Relaxed structures from a DFT study of the hcp Ru(0001) / 7.1 C atoms per nm² / fcc Rh(111) junction

They can include metastable forms and reference structures, such as a clean host or a free molecule. Learned potentials proposed many of the starting structures, and made any amorphous part.

The stack (C4Rh45Ru45), relaxed in r2SCAN under constraints:
94
Lattice="8.0875 0 0 -4.0438 7.004 0 0 0 33" pbc="T T F"
Ru 0 1.556 6.5
Ru 2.696 1.556 6.5
Ru 5.392 1.556 6.5
Ru -1.348 3.891 6.5
Ru 1.348 3.891 6.5
Ru 4.044 3.891 6.5
Ru -2.696 6.226 6.5
Ru 0 6.226 6.5
Ru 2.696 6.226 6.5
Ru 0 0 8.635
Ru 2.696 0 8.635
Ru 5.392 0 8.635
Ru -1.348 2.335 8.635
Ru 1.348 2.335 8.635
Ru 4.044 2.335 8.635
Ru -2.696 4.669 8.635
Ru 0 4.669 8.635
Ru 2.696 4.669 8.635
Ru 1.35 3.892 10.749
Ru 4.042 3.894 10.748
Ru 2.694 6.224 10.748
Ru 0.001 1.557 10.755
Ru 2.693 1.558 10.759
Ru 5.39 1.556 10.756
Ru -1.349 3.893 10.756
Ru -2.696 6.224 10.76
Ru 0.002 6.228 10.759
Ru 2.695 0.001 12.914
Ru 5.399 0 12.928
Ru 1.344 2.342 12.928
Ru 4.042 2.339 12.88
Ru 6.739 2.334 12.899
Ru 0.003 4.669 12.88
Ru 2.695 4.67 12.927
Ru 5.387 4.663 12.928
Ru 4.04 7.001 12.881
Ru 2.633 1.525 15.028
Ru 5.372 1.517 15.03
Ru 0.043 1.561 15.03
Ru -1.374 3.927 15.029
Ru 1.409 3.881 15.041
Ru 4.02 3.95 15.04
Ru -2.638 6.187 15.027
Ru 2.655 6.177 15.04
Ru 0.003 6.295 15.027
C -1.349 2.337 16.291
C 3.955 2.337 16.287
C 0.043 4.747 16.286
C -4.001 6.929 16.286
Rh 4.027 0.736 17.496
Rh 6.718 0.746 17.536
Rh 1.393 0.788 17.495
Rh 0.039 3.114 17.537
Rh 2.649 3.141 17.516
Rh 5.372 3.149 17.536
Rh 4.044 5.397 17.516
Rh -1.379 5.485 17.494
Rh 1.391 5.477 17.516
Rh 2.696 0.004 19.742
Rh 0.003 0.011 19.781
Rh 5.389 0.009 19.758
Rh -1.348 2.34 19.791
Rh 1.346 2.336 19.759
Rh 4.047 2.335 19.782
Rh -2.691 4.674 19.759
Rh -0.006 4.674 19.782
Rh 2.696 4.675 19.755
Rh 1.353 0.784 21.963
Rh 4.043 0.781 21.963
Rh 6.736 0.782 21.965
Rh 0.004 3.116 21.965
Rh 2.691 3.12 21.962
Rh 5.393 3.123 21.965
Rh 4.046 5.448 21.962
Rh -1.35 5.457 21.962
Rh 1.352 5.457 21.962
Rh 0.001 1.56 24.124
Rh 2.697 1.56 24.124
Rh 5.393 1.56 24.124
Rh -1.347 3.894 24.124
Rh 1.349 3.894 24.124
Rh 4.045 3.894 24.124
Rh -2.695 6.229 24.124
Rh 0.001 6.229 24.124
Rh 2.697 6.229 24.124
Rh 0.001 0.003 26.315
Rh 2.697 0.003 26.315
Rh 5.393 0.003 26.315
Rh -1.347 2.338 26.315
Rh 1.349 2.338 26.315
Rh 4.045 2.338 26.315
Rh -2.695 4.673 26.315
Rh 0.001 4.673 26.315
Rh 2.697 4.673 26.315

The stack (C4Rh45Ru45), relaxed in r2SCAN under constraints:
94
Lattice="8.0875 0 0 -4.0438 7.004 0 0 0 33" pbc="T T F"
Ru 0 1.556 6.5
Ru 2.696 1.556 6.5
Ru 5.392 1.556 6.5
Ru -1.348 3.891 6.5
Ru 1.348 3.891 6.5
Ru 4.044 3.891 6.5
Ru -2.696 6.226 6.5
Ru 0 6.226 6.5
Ru 2.696 6.226 6.5
Ru 0 0 8.635
Ru 2.696 0 8.635
Ru 5.392 0 8.635
Ru -1.348 2.335 8.635
Ru 1.348 2.335 8.635
Ru 4.044 2.335 8.635
Ru -2.696 4.669 8.635
Ru 0 4.669 8.635
Ru 2.696 4.669 8.635
Ru 5.393 1.555 10.748
Ru 0 6.224 10.742
Ru -0.001 1.559 10.77
Ru 2.692 1.556 10.759
Ru -1.344 3.889 10.756
Ru 1.348 3.892 10.75
Ru 4.041 3.892 10.76
Ru -2.695 6.231 10.77
Ru 2.696 6.223 10.753
Ru -0.005 0.008 12.911
Ru 2.701 0 12.924
Ru -1.345 2.334 12.922
Ru 1.338 2.342 12.914
Ru 4.045 2.33 12.889
Ru -2.692 4.667 12.872
Ru 0.005 4.666 12.918
Ru 2.686 4.664 12.926
Ru 1.348 7.001 12.886
Ru 2.603 1.517 15.018
Ru 5.443 1.546 15.016
Ru -1.248 3.852 15.024
Ru 4.009 3.913 15.006
Ru -0.028 6.173 15.023
Ru 2.746 6.184 15.013
Ru -2.693 6.321 15.016
Ru 0.017 1.577 15.113
Ru 1.314 3.882 15.066
C 3.976 2.289 16.204
C -2.612 4.74 16.198
C 1.4 6.927 16.269
Rh 1.309 0.777 17.402
Rh 0.003 3.085 17.368
Rh 2.595 3.092 17.429
Rh 4.02 5.496 17.43
Rh 3.99 0.723 17.495
Rh 6.801 0.795 17.473
Rh 5.438 3.087 17.463
Rh 1.303 5.364 17.467
Rh -1.312 5.465 17.49
C 3.976 3.909 18.72
Rh 2.645 0.001 19.713
Rh 5.368 0.005 19.749
Rh 8.056 0.025 19.73
Rh 1.281 2.305 19.714
Rh 6.735 2.31 19.736
Rh -0.039 4.642 19.706
Rh 4.005 2.254 19.809
Rh -2.665 4.703 19.812
Rh 2.573 4.711 19.808
Rh -0.035 6.213 21.943
Rh -0.034 1.545 21.952
Rh 2.651 1.546 21.96
Rh 5.367 1.55 21.966
Rh -1.377 3.872 21.961
Rh 1.307 3.869 21.958
Rh 4.007 3.881 22.001
Rh -2.732 6.221 21.961
Rh 2.668 6.221 21.966
Rh 1.315 0.768 24.123
Rh 4.01 0.768 24.123
Rh 6.706 0.768 24.123
Rh -0.033 3.103 24.123
Rh 2.662 3.103 24.123
Rh 5.358 3.103 24.123
Rh -1.381 5.437 24.123
Rh 1.315 5.437 24.123
Rh 4.01 5.437 24.123
Rh 1.315 2.325 26.313
Rh 4.01 2.325 26.313
Rh 6.706 2.325 26.313
Rh -0.033 4.659 26.313
Rh 2.662 4.659 26.313
Rh 5.358 4.659 26.313
Rh -1.381 6.994 26.313
Rh 1.315 6.994 26.313
Rh 4.01 6.994 26.313

The stack (C4Rh45Ru45), relaxed in r2SCAN under constraints:
94
Lattice="8.0875 0 0 -4.0438 7.004 0 0 0 33" pbc="T T F"
Ru 0 1.556 6.5
Ru 2.696 1.556 6.5
Ru 5.392 1.556 6.5
Ru -1.348 3.891 6.5
Ru 1.348 3.891 6.5
Ru 4.044 3.891 6.5
Ru -2.696 6.226 6.5
Ru 0 6.226 6.5
Ru 2.696 6.226 6.5
Ru 0 0 8.635
Ru 2.696 0 8.635
Ru 5.392 0 8.635
Ru -1.348 2.335 8.635
Ru 1.348 2.335 8.635
Ru 4.044 2.335 8.635
Ru -2.696 4.669 8.635
Ru 0 4.669 8.635
Ru 2.696 4.669 8.635
Ru 1.348 3.89 10.743
Ru 2.698 6.225 10.749
Ru 0.004 1.556 10.76
Ru 2.695 1.558 10.75
Ru 5.391 1.559 10.762
Ru -1.347 3.896 10.771
Ru 4.044 3.891 10.753
Ru -2.696 6.23 10.77
Ru -0.002 6.226 10.757
Ru 0.004 0.003 12.93
Ru 2.691 0.012 12.913
Ru -1.343 2.335 12.878
Ru 1.354 2.332 12.922
Ru 4.032 2.331 12.927
Ru -2.698 4.68 12.914
Ru 0.008 4.671 12.926
Ru 2.693 4.668 12.887
Ru 1.35 7.002 12.888
Ru 0.088 1.52 15.032
Ru 5.354 1.58 15.004
Ru 1.311 3.844 15.023
Ru 4.09 3.855 15.001
Ru -1.346 3.985 15.011
Ru -0.07 6.206 15.013
Ru 2.733 6.227 15.013
Ru 2.662 1.541 15.066
Ru -2.671 6.254 15.078
C -1.287 2.397 16.229
C 2.72 4.583 16.247
C 1.281 6.997 16.257
Rh 1.359 0.778 17.364
Rh 5.332 3.073 17.44
Rh -1.344 5.458 17.371
Rh 4.062 5.498 17.434
Rh 3.952 0.777 17.484
Rh 6.777 0.761 17.51
Rh 2.65 3.02 17.483
Rh 0.034 3.099 17.517
Rh 1.288 5.398 17.52
C -2.666 4.653 18.681
Rh 0.013 1.53 19.76
Rh 2.704 1.532 19.763
Rh 5.388 1.501 19.792
Rh -1.266 3.835 19.821
Rh 3.992 3.834 19.822
Rh 1.366 3.882 19.797
Rh 0.026 6.221 19.789
Rh 2.676 6.223 19.806
Rh -2.686 6.288 19.802
Rh 1.354 2.314 21.988
Rh 4.05 2.308 21.983
Rh 6.742 2.31 21.987
Rh 5.401 4.649 22.017
Rh 0.013 4.655 21.988
Rh 2.708 4.658 22.007
Rh -1.337 6.98 21.996
Rh 1.354 6.984 21.994
Rh 4.046 6.984 21.981
Rh 1.354 0.755 24.154
Rh 4.05 0.755 24.154
Rh 6.746 0.755 24.154
Rh 0.007 3.09 24.154
Rh 2.702 3.09 24.154
Rh 5.398 3.09 24.154
Rh -1.341 5.425 24.154
Rh 1.354 5.425 24.154
Rh 4.05 5.425 24.154
Rh 0.007 1.534 26.344
Rh 2.702 1.534 26.344
Rh 5.398 1.534 26.344
Rh -1.341 3.868 26.344
Rh 1.354 3.868 26.344
Rh 4.05 3.868 26.344
Rh -2.689 6.203 26.344
Rh 0.007 6.203 26.344
Rh 2.702 6.203 26.344

One of the parted halves (CRh9Ru45), relaxed in r2SCAN with the first 18 atoms held:
55
Lattice="8.0875 0 0 -4.0438 7.004 0 0 0 33" pbc="T T F"
Ru 0 1.556 6.5
Ru 2.696 1.556 6.5
Ru 5.392 1.556 6.5
Ru -1.348 3.891 6.5
Ru 1.348 3.891 6.5
Ru 4.044 3.891 6.5
Ru -2.696 6.226 6.5
Ru 0 6.226 6.5
Ru 2.696 6.226 6.5
Ru 0 0 8.635
Ru 2.696 0 8.635
Ru 5.392 0 8.635
Ru -1.348 2.335 8.635
Ru 1.348 2.335 8.635
Ru 4.044 2.335 8.635
Ru -2.696 4.669 8.635
Ru 0 4.669 8.635
Ru 2.696 4.669 8.635
Ru 0.001 1.556 10.768
Ru 2.696 1.556 10.768
Ru 5.392 1.555 10.759
Ru -1.348 3.891 10.767
Ru 1.348 3.891 10.758
Ru 4.044 3.891 10.767
Ru -2.696 6.226 10.774
Ru 0 6.225 10.767
Ru 2.696 6.225 10.767
Ru 5.392 0.005 12.912
Ru 1.348 2.336 12.912
Ru 4.049 2.331 12.911
Ru 6.735 2.331 12.911
Ru 0.002 4.667 12.912
Ru 2.695 4.667 12.912
Ru 5.392 4.666 12.904
Ru -1.346 7.003 12.904
Ru 4.042 7.003 12.904
Ru 0.009 1.562 15.029
Ru 2.687 1.562 15.029
Ru 5.392 1.553 15.033
Ru -1.337 3.893 15.032
Ru 1.348 3.891 14.991
Ru 4.034 3.893 15.032
Ru -2.695 6.222 15.042
Ru 0.002 6.212 15.028
Ru 2.694 6.213 15.027
Rh 1.348 0.735 17.171
Rh 4.043 0.774 17.2
Rh 6.742 0.774 17.2
Rh -0.064 3.07 17.243
Rh 2.761 3.07 17.244
Rh 5.392 3.119 17.198
Rh -1.385 5.468 17.173
Rh 1.349 5.526 17.244
Rh 4.082 5.468 17.173
C 1.349 3.893 18.188

One of the parted halves (C3Rh36), relaxed in r2SCAN with the first 18 atoms held:
39
Lattice="8.0875 0 0 -4.0438 7.004 0 0 0 33" pbc="T T F"
Rh 1.339 0.785 24.139
Rh 4.035 0.785 24.139
Rh 6.731 0.785 24.139
Rh -0.009 3.12 24.139
Rh 2.687 3.12 24.139
Rh 5.383 3.12 24.139
Rh -1.357 5.454 24.139
Rh 1.339 5.454 24.139
Rh 4.035 5.454 24.139
Rh 2.687 0.007 26.329
Rh 5.383 0.007 26.329
Rh 8.079 0.007 26.329
Rh 1.339 2.342 26.329
Rh 4.035 2.342 26.329
Rh 6.731 2.342 26.329
Rh -0.009 4.676 26.329
Rh 2.687 4.676 26.329
Rh 5.383 4.676 26.329
C 5.384 1.57 18.761
C 1.34 3.905 18.761
C -2.703 6.24 18.761
Rh 2.724 0.029 19.747
Rh 8.045 0.029 19.747
Rh 1.34 2.307 19.745
Rh -1.32 2.364 19.747
Rh 4.001 2.364 19.747
Rh 5.384 4.642 19.745
Rh -0.043 4.699 19.747
Rh 2.723 4.699 19.747
Rh 1.34 6.977 19.745
Rh -0.009 1.562 21.972
Rh 2.689 1.562 21.972
Rh 5.384 1.562 22.017
Rh -1.355 3.897 21.972
Rh 1.34 3.897 22.017
Rh 4.035 3.897 21.972
Rh -2.704 6.232 22.017
Rh -0.009 6.232 21.972
Rh 2.689 6.232 21.972

One of the parted halves (C2Rh9Ru45), relaxed in r2SCAN with the first 18 atoms held:
56
Lattice="8.0875 0 0 -4.0438 7.004 0 0 0 33" pbc="T T F"
Ru 0 1.556 6.5
Ru 2.696 1.556 6.5
Ru 5.392 1.556 6.5
Ru -1.348 3.891 6.5
Ru 1.348 3.891 6.5
Ru 4.044 3.891 6.5
Ru -2.696 6.226 6.5
Ru 0 6.226 6.5
Ru 2.696 6.226 6.5
Ru 0 0 8.635
Ru 2.696 0 8.635
Ru 5.392 0 8.635
Ru -1.348 2.335 8.635
Ru 1.348 2.335 8.635
Ru 4.044 2.335 8.635
Ru -2.696 4.669 8.635
Ru 0 4.669 8.635
Ru 2.696 4.669 8.635
Ru -0.001 1.558 10.77
Ru 2.697 1.557 10.751
Ru 5.394 1.558 10.77
Ru -1.347 3.892 10.77
Ru 1.347 3.891 10.769
Ru 4.046 3.891 10.769
Ru -2.695 6.224 10.77
Ru 0.001 6.224 10.77
Ru 2.697 6.225 10.768
Ru 2.697 0.007 12.909
Ru -1.346 2.334 12.91
Ru 1.355 2.332 12.908
Ru 4.041 2.332 12.909
Ru -2.693 4.668 12.91
Ru 0.001 4.668 12.91
Ru 2.697 4.671 12.903
Ru 1.352 7.001 12.903
Ru 4.043 7.001 12.903
Ru 0.005 1.569 15.025
Ru 2.698 1.558 14.987
Ru 5.393 1.569 15.026
Ru -1.346 3.889 15.014
Ru 1.34 3.881 15.024
Ru 4.056 3.881 15.025
Ru -2.678 6.22 15.024
Ru -0.013 6.22 15.024
Ru 2.698 6.222 15.037
Rh 6.743 0.726 17.184
Rh 0.044 3.086 17.235
Rh 5.354 3.087 17.235
Rh -1.345 5.493 17.231
Rh 1.391 5.472 17.185
Rh 4.007 5.473 17.186
Rh 1.288 0.739 17.261
Rh 4.11 0.74 17.261
Rh 2.7 3.189 17.263
C 2.7 1.559 18.22
C -1.344 3.891 18.21

One of the parted halves (C2Rh36), relaxed in r2SCAN with the first 18 atoms held:
38
Lattice="8.0875 0 0 -4.0438 7.004 0 0 0 33" pbc="T T F"
Rh 1.339 0.785 24.139
Rh 4.035 0.785 24.139
Rh 6.731 0.785 24.139
Rh -0.009 3.12 24.139
Rh 2.687 3.12 24.139
Rh 5.383 3.12 24.139
Rh -1.357 5.454 24.139
Rh 1.339 5.454 24.139
Rh 4.035 5.454 24.139
Rh 2.687 0.007 26.329
Rh 5.383 0.007 26.329
Rh 8.079 0.007 26.329
Rh 1.339 2.342 26.329
Rh 4.035 2.342 26.329
Rh 6.731 2.342 26.329
Rh -0.009 4.676 26.329
Rh 2.687 4.676 26.329
Rh 5.383 4.676 26.329
C -0.009 1.564 18.792
C -0.008 6.234 18.808
Rh 1.402 2.378 19.741
Rh 6.669 2.378 19.741
Rh 4.035 6.939 19.74
Rh 2.646 0.029 19.77
Rh 5.425 0.029 19.77
Rh 4.035 2.388 19.818
Rh -0.008 4.631 19.77
Rh 2.727 4.652 19.818
Rh 5.343 4.652 19.818
Rh -0.008 1.562 22.008
Rh 2.686 1.553 21.983
Rh 5.385 1.553 21.983
Rh -1.349 3.899 21.982
Rh 1.332 3.899 21.982
Rh 4.035 3.896 22.002
Rh -2.697 6.235 21.983
Rh -0.009 6.231 22.018
Rh 2.68 6.235 21.983

One of the parted halves (C3Rh9Ru45), relaxed in r2SCAN with the first 18 atoms held:
57
Lattice="8.0875 0 0 -4.0438 7.004 0 0 0 33" pbc="T T F"
Ru 0 1.556 6.5
Ru 2.696 1.556 6.5
Ru 5.392 1.556 6.5
Ru -1.348 3.891 6.5
Ru 1.348 3.891 6.5
Ru 4.044 3.891 6.5
Ru -2.696 6.226 6.5
Ru 0 6.226 6.5
Ru 2.696 6.226 6.5
Ru 0 0 8.635
Ru 2.696 0 8.635
Ru 5.392 0 8.635
Ru -1.348 2.335 8.635
Ru 1.348 2.335 8.635
Ru 4.044 2.335 8.635
Ru -2.696 4.669 8.635
Ru 0 4.669 8.635
Ru 2.696 4.669 8.635
Ru 0 1.557 10.773
Ru 2.696 1.557 10.773
Ru 5.392 1.557 10.763
Ru -1.348 3.892 10.773
Ru 1.348 3.892 10.763
Ru 4.044 3.892 10.773
Ru -2.696 6.227 10.763
Ru 0 6.226 10.773
Ru 2.696 6.226 10.773
Ru 5.392 0.006 12.905
Ru 1.348 2.341 12.905
Ru 4.049 2.332 12.905
Ru 6.734 2.332 12.905
Ru -2.696 4.676 12.905
Ru 0.006 4.666 12.905
Ru 2.69 4.667 12.905
Ru -4.038 7.001 12.905
Ru -1.354 7.001 12.905
Ru 0.003 1.556 15.019
Ru 2.694 1.557 15.019
Ru 5.392 1.556 15.01
Ru -1.351 3.891 15.019
Ru 1.348 3.891 15.01
Ru 4.046 3.891 15.019
Ru -2.696 6.226 15.01
Ru 0.002 6.226 15.019
Ru 2.693 6.226 15.019
Rh 1.348 0.819 17.248
Rh 4.007 0.756 17.246
Rh 6.776 0.756 17.246
Rh -0.037 3.09 17.246
Rh 2.732 3.09 17.246
Rh 5.392 3.153 17.248
Rh -1.312 5.425 17.246
Rh 4.007 5.425 17.247
Rh 1.347 5.488 17.247
C 5.392 1.554 18.24
C 1.347 3.889 18.24
C -2.697 6.224 18.241

One of the parted halves (CRh36), relaxed in r2SCAN with the first 18 atoms held:
37
Lattice="8.0875 0 0 -4.0438 7.004 0 0 0 33" pbc="T T F"
Rh 1.339 0.785 24.139
Rh 4.035 0.785 24.139
Rh 6.731 0.785 24.139
Rh -0.009 3.12 24.139
Rh 2.687 3.12 24.139
Rh 5.383 3.12 24.139
Rh -1.357 5.454 24.139
Rh 1.339 5.454 24.139
Rh 4.035 5.454 24.139
Rh 2.687 0.007 26.329
Rh 5.383 0.007 26.329
Rh 8.079 0.007 26.329
Rh 1.339 2.342 26.329
Rh 4.035 2.342 26.329
Rh 6.731 2.342 26.329
Rh -0.009 4.676 26.329
Rh 2.687 4.676 26.329
Rh 5.383 4.676 26.329
C 2.686 1.561 18.839
Rh 6.73 2.33 19.815
Rh 1.271 2.38 19.763
Rh 4.102 2.38 19.763
Rh -0.005 4.678 19.812
Rh 2.687 4.716 19.843
Rh 5.378 4.678 19.812
Rh -1.357 6.93 19.762
Rh 1.378 6.986 19.844
Rh 3.996 6.986 19.844
Rh -0.002 1.56 21.99
Rh 2.686 1.561 22.01
Rh 5.375 1.56 21.99
Rh -1.357 3.896 21.986
Rh 1.342 3.89 21.991
Rh 4.031 3.89 21.991
Rh -2.703 6.235 21.989
Rh -0.011 6.235 21.989
Rh 2.686 6.229 22.005

One of the parted halves (CRh9Ru45), relaxed in r2SCAN with the first 18 atoms held:
55
Lattice="8.0875 0 0 -4.0438 7.004 0 0 0 33" pbc="T T F"
Ru 0 1.556 6.5
Ru 2.696 1.556 6.5
Ru 5.392 1.556 6.5
Ru -1.348 3.891 6.5
Ru 1.348 3.891 6.5
Ru 4.044 3.891 6.5
Ru -2.696 6.226 6.5
Ru 0 6.226 6.5
Ru 2.696 6.226 6.5
Ru 0 0 8.635
Ru 2.696 0 8.635
Ru 5.392 0 8.635
Ru -1.348 2.335 8.635
Ru 1.348 2.335 8.635
Ru 4.044 2.335 8.635
Ru -2.696 4.669 8.635
Ru 0 4.669 8.635
Ru 2.696 4.669 8.635
Ru 0 1.556 10.76
Ru 2.696 1.556 10.767
Ru 5.391 1.556 10.768
Ru -1.347 3.89 10.767
Ru 1.349 3.89 10.768
Ru 4.044 3.89 10.774
Ru -2.696 6.226 10.769
Ru 0.001 6.224 10.76
Ru 2.697 6.226 10.768
Ru 0 0.002 12.913
Ru -1.346 2.333 12.913
Ru 1.347 2.333 12.913
Ru 4.044 2.33 12.905
Ru -2.694 4.668 12.904
Ru 0.001 4.674 12.911
Ru 2.695 4.669 12.905
Ru -1.342 7.001 12.911
Ru 1.343 7 12.911
Ru 0 1.556 14.993
Ru 2.686 1.557 15.033
Ru 5.403 1.557 15.034
Ru -1.346 3.879 15.027
Ru 1.347 3.878 15.029
Ru 4.044 3.888 15.041
Ru -2.704 6.23 15.03
Ru 0 6.222 15.035
Ru 2.705 6.23 15.03
Rh 1.412 0.735 17.246
Rh 6.675 0.735 17.246
Rh 4.044 0.783 17.198
Rh 2.735 3.133 17.173
Rh 5.354 3.132 17.173
Rh 0 3.192 17.244
Rh -1.35 5.443 17.2
Rh 1.352 5.441 17.201
Rh 4.046 5.404 17.172
C -0.001 1.561 18.191

One of the parted halves (C3Rh36), relaxed in r2SCAN with the first 18 atoms held:
39
Lattice="8.0875 0 0 -4.0438 7.004 0 0 0 33" pbc="T T F"
Rh 1.339 0.785 24.139
Rh 4.035 0.785 24.139
Rh 6.731 0.785 24.139
Rh -0.009 3.12 24.139
Rh 2.687 3.12 24.139
Rh 5.383 3.12 24.139
Rh -1.357 5.454 24.139
Rh 1.339 5.454 24.139
Rh 4.035 5.454 24.139
Rh 2.687 0.007 26.329
Rh 5.383 0.007 26.329
Rh 8.079 0.007 26.329
Rh 1.339 2.342 26.329
Rh 4.035 2.342 26.329
Rh 6.731 2.342 26.329
Rh -0.009 4.676 26.329
Rh 2.687 4.676 26.329
Rh 5.383 4.676 26.329
C 2.687 1.57 18.761
C -1.356 3.904 18.761
C 2.688 6.239 18.761
Rh 0.027 0.028 19.747
Rh 5.348 0.028 19.747
Rh 6.731 2.306 19.745
Rh 1.304 2.363 19.747
Rh 4.071 2.363 19.747
Rh 2.688 4.641 19.745
Rh 0.027 4.698 19.747
Rh 5.348 4.698 19.747
Rh -1.356 6.976 19.745
Rh -0.008 1.562 21.972
Rh 2.687 1.562 22.017
Rh 5.382 1.562 21.972
Rh -1.356 3.897 22.017
Rh 1.338 3.896 21.972
Rh 4.036 3.896 21.972
Rh -2.705 6.231 21.972
Rh -0.008 6.231 21.972
Rh 2.687 6.231 22.017

One of the parted halves (C2Rh9Ru45), relaxed in r2SCAN with the first 18 atoms held:
56
Lattice="8.0875 0 0 -4.0438 7.004 0 0 0 33" pbc="T T F"
Ru 0 1.556 6.5
Ru 2.696 1.556 6.5
Ru 5.392 1.556 6.5
Ru -1.348 3.891 6.5
Ru 1.348 3.891 6.5
Ru 4.044 3.891 6.5
Ru -2.696 6.226 6.5
Ru 0 6.226 6.5
Ru 2.696 6.226 6.5
Ru 0 0 8.635
Ru 2.696 0 8.635
Ru 5.392 0 8.635
Ru -1.348 2.335 8.635
Ru 1.348 2.335 8.635
Ru 4.044 2.335 8.635
Ru -2.696 4.669 8.635
Ru 0 4.669 8.635
Ru 2.696 4.669 8.635
Ru 0 1.557 10.751
Ru 2.697 1.558 10.77
Ru 5.39 1.558 10.77
Ru -1.35 3.891 10.77
Ru 1.349 3.891 10.77
Ru 4.044 3.892 10.771
Ru -2.696 6.224 10.771
Ru 0 6.225 10.769
Ru 2.696 6.224 10.77
Ru 0 0.007 12.909
Ru -1.344 2.332 12.909
Ru 1.343 2.332 12.909
Ru 4.044 2.335 12.911
Ru 0 4.671 12.904
Ru 2.697 4.668 12.911
Ru 5.39 4.668 12.911
Ru -1.345 7.001 12.904
Ru 1.345 7.002 12.903
Ru -0.001 1.558 14.988
Ru 2.694 1.569 15.027
Ru 5.393 1.569 15.027
Ru -1.359 3.881 15.026
Ru 1.358 3.882 15.026
Ru 4.043 3.889 15.015
Ru -2.712 6.22 15.025
Ru 0 6.221 15.038
Ru 2.711 6.22 15.025
Rh 4.043 0.727 17.186
Rh 2.655 3.087 17.235
Rh 5.432 3.088 17.236
Rh -1.308 5.473 17.187
Rh 1.307 5.473 17.188
Rh 4.044 5.493 17.233
Rh 1.411 0.74 17.261
Rh 6.676 0.739 17.262
Rh 0 3.189 17.264
C -0.001 1.559 18.22
C 4.044 3.891 18.211

One of the parted halves (C2Rh36), relaxed in r2SCAN with the first 18 atoms held:
38
Lattice="8.0875 0 0 -4.0438 7.004 0 0 0 33" pbc="T T F"
Rh 1.339 0.785 24.139
Rh 4.035 0.785 24.139
Rh 6.731 0.785 24.139
Rh -0.009 3.12 24.139
Rh 2.687 3.12 24.139
Rh 5.383 3.12 24.139
Rh -1.357 5.454 24.139
Rh 1.339 5.454 24.139
Rh 4.035 5.454 24.139
Rh 2.687 0.007 26.329
Rh 5.383 0.007 26.329
Rh 8.079 0.007 26.329
Rh 1.339 2.342 26.329
Rh 4.035 2.342 26.329
Rh 6.731 2.342 26.329
Rh -0.009 4.676 26.329
Rh 2.687 4.676 26.329
Rh 5.383 4.676 26.329
C 2.686 1.563 18.79
C 2.686 6.233 18.808
Rh 1.276 2.377 19.74
Rh 4.097 2.377 19.74
Rh -1.358 6.938 19.739
Rh 0.032 0.029 19.77
Rh 5.34 0.029 19.77
Rh -1.358 2.387 19.818
Rh 2.686 4.629 19.77
Rh -2.666 4.652 19.818
Rh -0.05 4.652 19.818
Rh -0.008 1.553 21.983
Rh 2.686 1.562 22.007
Rh 5.381 1.553 21.983
Rh -1.358 3.895 22.002
Rh 1.345 3.899 21.982
Rh 4.027 3.899 21.982
Rh -2.713 6.235 21.982
Rh -0.002 6.235 21.982
Rh 2.686 6.231 22.017

One of the parted halves (C3Rh9Ru45), relaxed in r2SCAN with the first 18 atoms held:
57
Lattice="8.0875 0 0 -4.0438 7.004 0 0 0 33" pbc="T T F"
Ru 0 1.556 6.5
Ru 2.696 1.556 6.5
Ru 5.392 1.556 6.5
Ru -1.348 3.891 6.5
Ru 1.348 3.891 6.5
Ru 4.044 3.891 6.5
Ru -2.696 6.226 6.5
Ru 0 6.226 6.5
Ru 2.696 6.226 6.5
Ru 0 0 8.635
Ru 2.696 0 8.635
Ru 5.392 0 8.635
Ru -1.348 2.335 8.635
Ru 1.348 2.335 8.635
Ru 4.044 2.335 8.635
Ru -2.696 4.669 8.635
Ru 0 4.669 8.635
Ru 2.696 4.669 8.635
Ru 0 1.557 10.763
Ru 2.696 1.557 10.773
Ru 5.392 1.557 10.773
Ru -1.348 3.892 10.773
Ru 1.348 3.892 10.773
Ru 4.044 3.892 10.763
Ru -2.696 6.227 10.773
Ru 0 6.227 10.763
Ru 2.696 6.227 10.773
Ru 0 0.006 12.905
Ru -1.342 2.332 12.905
Ru 1.342 2.332 12.906
Ru 4.044 2.341 12.906
Ru 0 4.676 12.905
Ru 2.701 4.667 12.906
Ru 5.386 4.667 12.905
Ru -1.342 7.001 12.906
Ru 1.342 7.001 12.905
Ru 0 1.556 15.011
Ru 2.698 1.557 15.019
Ru 5.389 1.557 15.019
Ru -1.345 3.891 15.019
Ru 1.345 3.891 15.019
Ru 4.043 3.891 15.011
Ru -2.698 6.226 15.019
Ru 0 6.226 15.011
Ru 2.698 6.226 15.019
Rh 1.385 0.756 17.247
Rh 4.044 0.819 17.249
Rh 6.703 0.757 17.247
Rh 2.659 3.091 17.247
Rh 5.428 3.091 17.247
Rh 0 3.154 17.25
Rh -1.384 5.426 17.247
Rh 1.385 5.426 17.247
Rh 4.044 5.489 17.249
C 0 1.555 18.241
C 4.044 3.889 18.241
C 0 6.224 18.241

One of the parted halves (CRh36), relaxed in r2SCAN with the first 18 atoms held:
37
Lattice="8.0875 0 0 -4.0438 7.004 0 0 0 33" pbc="T T F"
Rh 1.339 0.785 24.139
Rh 4.035 0.785 24.139
Rh 6.731 0.785 24.139
Rh -0.009 3.12 24.139
Rh 2.687 3.12 24.139
Rh 5.383 3.12 24.139
Rh -1.357 5.454 24.139
Rh 1.339 5.454 24.139
Rh 4.035 5.454 24.139
Rh 2.687 0.007 26.329
Rh 5.383 0.007 26.329
Rh 8.079 0.007 26.329
Rh 1.339 2.342 26.329
Rh 4.035 2.342 26.329
Rh 6.731 2.342 26.329
Rh -0.009 4.676 26.329
Rh 2.687 4.676 26.329
Rh 5.383 4.676 26.329
C 5.383 1.561 18.839
Rh 1.339 2.33 19.815
Rh -1.289 2.38 19.764
Rh 3.967 2.38 19.764
Rh -2.705 4.716 19.843
Rh -0.013 4.678 19.812
Rh 2.691 4.678 19.812
Rh 1.339 6.93 19.762
Rh -4.013 6.986 19.844
Rh -1.396 6.986 19.844
Rh -0.016 1.56 21.99
Rh 2.694 1.56 21.99
Rh 5.383 1.561 22.011
Rh -1.36 3.89 21.991
Rh 1.339 3.896 21.986
Rh 4.038 3.89 21.991
Rh -2.705 6.229 22.005
Rh -0.007 6.235 21.989
Rh 2.685 6.235 21.989
